Relaxed structures from a DFT study of Ru(PhEt)(chd) adsorbed on Ru(0001) precovered with 5.0 H per nm²

They can include metastable forms and reference structures, such as a clean host or a free molecule. Learned potentials proposed many of the starting structures, and made any amorphous part.

A slab (H8Ru100), relaxed in rev-vdW-DF2 with the first 50 atoms held:
108
Lattice="13.5531 0 0 -6.7765 11.7373 0 0 0 27.5" pbc="T T F"
Ru 0 1.565 6
Ru 2.711 1.565 6
Ru 5.421 1.565 6
Ru 8.132 1.565 6
Ru 10.842 1.565 6
Ru -1.355 3.912 6
Ru 1.355 3.912 6
Ru 4.066 3.912 6
Ru 6.777 3.912 6
Ru 9.487 3.912 6
Ru -2.711 6.26 6
Ru 0 6.26 6
Ru 2.711 6.26 6
Ru 5.421 6.26 6
Ru 8.132 6.26 6
Ru -4.066 8.607 6
Ru -1.355 8.607 6
Ru 1.355 8.607 6
Ru 4.066 8.607 6
Ru 6.776 8.607 6
Ru -5.421 10.955 6
Ru -2.711 10.955 6
Ru 0 10.955 6
Ru 2.711 10.955 6
Ru 5.421 10.955 6
Ru 1.355 0.782 8.138
Ru 4.066 0.782 8.138
Ru 6.777 0.782 8.138
Ru 9.487 0.782 8.138
Ru 12.198 0.782 8.138
Ru 0 3.13 8.138
Ru 2.711 3.13 8.138
Ru 5.421 3.13 8.138
Ru 8.132 3.13 8.138
Ru 10.843 3.13 8.138
Ru -1.355 5.477 8.138
Ru 1.355 5.477 8.138
Ru 4.066 5.477 8.138
Ru 6.777 5.477 8.138
Ru 9.487 5.477 8.138
Ru -2.711 7.825 8.138
Ru 0 7.825 8.138
Ru 2.711 7.825 8.138
Ru 5.421 7.825 8.138
Ru 8.132 7.825 8.138
Ru -4.066 10.172 8.138
Ru -1.355 10.172 8.138
Ru 1.355 10.172 8.138
Ru 4.066 10.172 8.138
Ru 6.777 10.172 8.138
Ru 0.005 1.566 10.262
Ru 2.709 1.564 10.277
Ru 5.421 1.563 10.281
Ru 8.127 1.564 10.265
Ru 10.842 1.567 10.277
Ru -1.356 3.912 10.274
Ru 1.349 3.916 10.265
Ru 4.063 3.909 10.265
Ru 6.78 3.914 10.275
Ru 9.493 3.915 10.27
Ru -2.705 6.261 10.256
Ru 0.002 6.254 10.266
Ru 2.712 6.258 10.276
Ru 5.418 6.261 10.269
Ru 8.13 6.253 10.268
Ru -4.063 8.604 10.28
Ru -1.356 8.606 10.285
Ru 1.352 8.61 10.27
Ru 4.066 8.603 10.266
Ru 6.781 8.61 10.264
Ru -5.428 10.955 10.269
Ru -2.711 10.952 10.26
Ru 0.004 10.95 10.259
Ru 2.717 10.957 10.266
Ru 5.415 10.955 10.268
Ru 1.352 0.785 12.335
Ru 12.216 0.791 12.348
Ru -0.002 3.128 12.331
Ru 2.687 3.138 12.349
Ru 10.857 3.132 12.338
Ru -1.353 5.477 12.329
Ru 1.35 5.471 12.334
Ru 9.499 5.497 12.348
Ru 2.705 7.826 12.349
Ru 5.433 7.828 12.349
Ru 1.368 10.175 12.348
Ru 6.766 10.176 12.348
Ru 4.049 0.77 12.355
Ru 6.784 0.767 12.352
Ru 9.484 0.786 12.351
Ru 5.412 3.135 12.375
Ru 8.155 3.119 12.374
Ru 4.072 5.47 12.351
Ru 6.767 5.497 12.353
Ru -2.709 7.789 12.357
Ru 0.016 7.797 12.354
Ru 8.121 7.806 12.352
Ru -4.074 10.188 12.373
Ru -1.349 10.193 12.372
Ru 4.067 10.161 12.351
H 10.848 0.003 13.418
H 6.805 2.333 13.418
H 4.036 2.365 13.423
H 8.161 4.703 13.414
H 4.065 7.045 13.423
H -2.707 9.418 13.412
H 0.022 9.396 13.416
H 8.113 9.399 13.42
